Relaxed surfaces of K2HgO2 (I4/mmm)

Miller indices refer to the conventional cell with roughly a = 3.9 Å, c = 14.0 Å. A slab's termination, or an adsorbate's site, needn't be the most stable one. Unless it was free, the lattice is the bulk crystal's, which may come from another functional.

A (001) slab (3 Hg, 6 K and 6 O atoms), relaxed in r2SCAN+rVV10 with the first 5 atoms held:
15
Lattice="3.888 0 0 0 3.888 0 0 0 34.264" pbc="T T F"
K 1.944 1.944 14.765
O 0 0 15.151
Hg 0 0 17.132
O 0 0 19.113
K 1.944 1.944 19.499
K 0 0 7.825
O 1.944 1.944 8.2
Hg 1.944 1.944 10.169
O 1.944 1.944 12.137
K 0 0 12.527
K 0 0 21.737
O 1.944 1.944 22.127
Hg 1.944 1.944 24.095
O 1.944 1.944 26.064
K 0 0 26.439
